Relaxed surfaces of CuPt7Sn8Te8 (P1)

Miller indices refer to the conventional cell with roughly a = 6.5 Å, b = 6.6 Å, c = 13.1 Å, alpha = 90.0°, beta = 90.0°, gamma = 90.0°. A slab's termination, or an adsorbate's site, needn't be the most stable one. Unless it was free, the lattice is the bulk crystal's, which may come from another functional.

A (001) slab (CuPt7Sn8Te8), relaxed in RPBE with the first 12 atoms held:
24
Lattice="6.6485 0 0 -0.008 6.7312 0 0 0 25.8904" pbc="T T F"
Sn 4.186 3.145 10.425
Sn 5.829 6.511 10.408
Pt 6.63 2.267 11.189
Pt 3.389 5.635 11.189
Te 2.463 1.35 12.025
Te 0.909 4.722 12.014
Te 5.789 2.067 13.861
Te 4.241 5.436 13.85
Pt 3.318 1.164 14.699
Pt 0.083 4.513 14.681
Sn 0.879 0.25 15.43
Sn 2.539 3.66 15.471
Te 5.766 1.01 7.13
Te 4.247 4.375 7.135
Pt 3.406 1.994 8.116
Pt 6.612 5.358 8.108
Sn 0.869 2.861 8.661
Sn 2.497 6.228 8.661
Sn 4.141 0.66 17.236
Sn 5.825 4.029 17.209
Cu 0.122 1.521 17.795
Pt 3.304 4.859 17.784
Te 0.954 5.901 18.709
Te 2.389 2.517 18.781

A (001) slab (CuPt7Sn8Te8), relaxed in RPBE with the first 12 atoms held:
24
Lattice="6.6485 0 0 -0.008 6.7312 0 0 0 25.8904" pbc="T T F"
Te 2.389 2.517 5.859
Te 0.954 5.901 5.932
Cu 0.122 1.521 6.846
Pt 3.304 4.859 6.856
Sn 4.141 0.66 7.404
Sn 5.825 4.029 7.432
Sn 0.879 0.25 9.211
Sn 2.539 3.66 9.169
Pt 3.318 1.164 9.942
Pt 0.083 4.513 9.959
Te 5.789 2.067 10.779
Te 4.241 5.436 10.79
Te 2.475 1.296 12.638
Te 0.883 4.661 12.652
Pt 0.011 2.195 13.468
Pt 3.346 5.561 13.459
Sn 4.234 3.141 14.215
Sn 5.766 6.508 14.223
Sn 0.881 2.808 15.993
Sn 2.468 6.174 15.986
Pt 3.408 1.937 16.51
Pt 6.592 5.302 16.515
Te 5.759 0.948 17.494
Te 4.236 4.316 17.492

A (001) slab (CuPt7Sn8Te8), relaxed in RPBE with the first 12 atoms held:
24
Lattice="6.6485 0 0 -0.008 6.7312 0 0 0 25.8904" pbc="T T F"
Te 5.766 1.01 5.88
Te 4.247 4.375 5.885
Pt 3.406 1.994 6.866
Pt 6.612 5.358 6.858
Sn 0.869 2.861 7.411
Sn 2.497 6.228 7.411
Sn 4.186 3.145 9.175
Sn 5.829 6.511 9.158
Pt 6.63 2.267 9.939
Pt 3.389 5.635 9.939
Te 2.463 1.35 10.775
Te 0.909 4.722 10.764
Te 5.82 2.119 12.642
Te 4.224 5.503 12.636
Pt 3.358 1.252 13.449
Pt 0.042 4.577 13.436
Sn 0.953 0.258 14.186
Sn 2.475 3.683 14.195
Sn 4.144 0.749 16.002
Sn 5.768 4.098 15.96
Cu 0.087 1.614 16.528
Pt 3.26 4.945 16.504
Te 0.912 5.996 17.415
Te 2.353 2.608 17.507

A (001) slab with CO added as an adsorbate (CCuOPt7Sn8Te8), relaxed in RPBE with the first 12 atoms held:
26
Lattice="6.6485 0 0 -0.008 6.7312 0 0 0 25.8904" pbc="T T F"
Te 2.389 2.517 5.859
Te 0.954 5.901 5.932
Cu 0.122 1.521 6.846
Pt 3.304 4.859 6.856
Sn 4.141 0.66 7.404
Sn 5.825 4.029 7.432
Sn 0.879 0.25 9.211
Sn 2.539 3.66 9.169
Pt 3.318 1.164 9.942
Pt 0.083 4.513 9.959
Te 5.789 2.067 10.779
Te 4.241 5.436 10.79
Te 2.458 1.308 12.623
Te 0.888 4.669 12.64
Pt 3.37 5.597 13.437
Pt 6.636 2.192 13.462
Sn 4.221 3.156 14.146
Sn 5.828 6.447 14.32
Sn 0.872 2.883 15.934
Sn 2.561 6.315 15.936
Pt 3.413 2.084 16.491
Pt 0.068 5.451 16.768
Te 4.199 4.46 17.489
Te 5.753 1.209 17.596
C 0.715 5.076 18.553
O 1.009 4.904 19.656

A (001) slab with CO added as an adsorbate (CCuOPt7Sn8Te8), relaxed in RPBE with the first 12 atoms held:
26
Lattice="6.6485 0 0 -0.008 6.7312 0 0 0 25.8904" pbc="T T F"
Te 5.766 1.01 5.88
Te 4.247 4.375 5.885
Pt 3.406 1.994 6.866
Pt 6.612 5.358 6.858
Sn 0.869 2.861 7.411
Sn 2.497 6.228 7.411
Sn 4.186 3.145 9.175
Sn 5.829 6.511 9.158
Pt 6.63 2.267 9.939
Pt 3.389 5.635 9.939
Te 2.463 1.35 10.775
Te 0.909 4.722 10.764
Te 5.804 2.115 12.631
Te 4.223 5.501 12.635
Pt 3.334 1.263 13.448
Pt 0.06 4.559 13.413
Sn 0.931 0.251 14.128
Sn 2.518 3.744 14.304
Sn 5.837 3.945 15.901
Sn 4.117 0.678 15.962
Cu 0.069 1.47 16.515
Pt 3.363 4.801 16.774
Te 0.835 5.866 17.407
Te 2.313 2.351 17.621
C 4.011 5.188 18.557
O 4.326 5.377 19.65
